Relaxed surfaces of SrY2Si3O10 (P-1)

Miller indices refer to the conventional cell with roughly a = 6.8 Å, b = 6.9 Å, c = 9.3 Å, alpha = 72.4°, beta = 86.4°, gamma = 88.4°. A slab's termination, or an adsorbate's site, needn't be the most stable one. Unless it was free, the lattice is the bulk crystal's, which may come from another functional.

A (010) slab (40 O, 12 Si, 4 Sr and 8 Y atoms), relaxed in r2SCAN:
64
Lattice="6.7627 0 0 -0.5844 9.2627 0 0 0 27.9618" pbc="T T F"
O 1.706 0.858 8.052
O 3.99 8.473 8.313
Sr 6.071 1.676 8.372
O 3.787 2.625 8.618
O -0.222 7.512 8.65
O 6.228 4.275 8.707
O 2.004 5.462 8.843
Y 1.838 8.07 9.03
Si 2.483 1.794 9.114
Y 4.13 4.769 9.158
Si 5.149 7.931 9.302
Si 0.86 4.507 9.489
O 1.395 2.936 9.661
O 4.497 6.746 10.209
O 6.124 0.016 10.262
O 2.804 0.714 10.301
O 0.589 4.997 11.052
O 3.853 4.343 11.228
O 1.782 7.44 11.269
O 5.224 2.093 11.576
Si 5.799 0.553 11.764
Si 0.945 6.286 12.054
Si 4.139 3.139 12.271
Y 2.529 0.165 12.435
Y 4.218 6.325 12.45
O 4.177 8.817 12.516
O 0.37 0.76 12.645
O 6.32 6.795 12.65
O 2.858 2.323 12.784
Sr 0.616 3.39 13.203
O 1.99 5.676 13.176
O 4.855 3.89 13.52
O 1.443 8.379 14.442
O 4.308 6.592 14.785
Sr 5.682 8.878 14.758
O 4.024 0.682 15.178
O 6.512 2.246 15.316
O -0.023 5.473 15.312
O 2.121 3.452 15.446
Y 4.353 2.841 15.527
Y 2.079 5.943 15.512
Si 2.159 9.129 15.691
Si 5.352 5.982 15.908
Si 1.083 2.453 16.198
O 1.658 0.912 16.386
O 4.515 4.828 16.693
O 2.445 7.925 16.734
O 5.709 7.272 16.91
O 4.078 2.291 17.66
O 0.758 2.989 17.7
O 1.801 5.523 17.752
O 5.487 0.07 18.301
Si 5.437 7.762 18.473
Si 1.148 4.337 18.66
Si 4.399 1.211 18.847
Y 2.167 7.499 18.804
Y 4.459 4.198 18.932
O 4.294 6.807 19.119
O 3.095 0.381 19.344
O -0.243 4.757 19.312
O 0.07 7.993 19.254
Sr 0.811 1.33 19.589
O 2.307 3.795 19.649
O 5.176 2.147 19.91
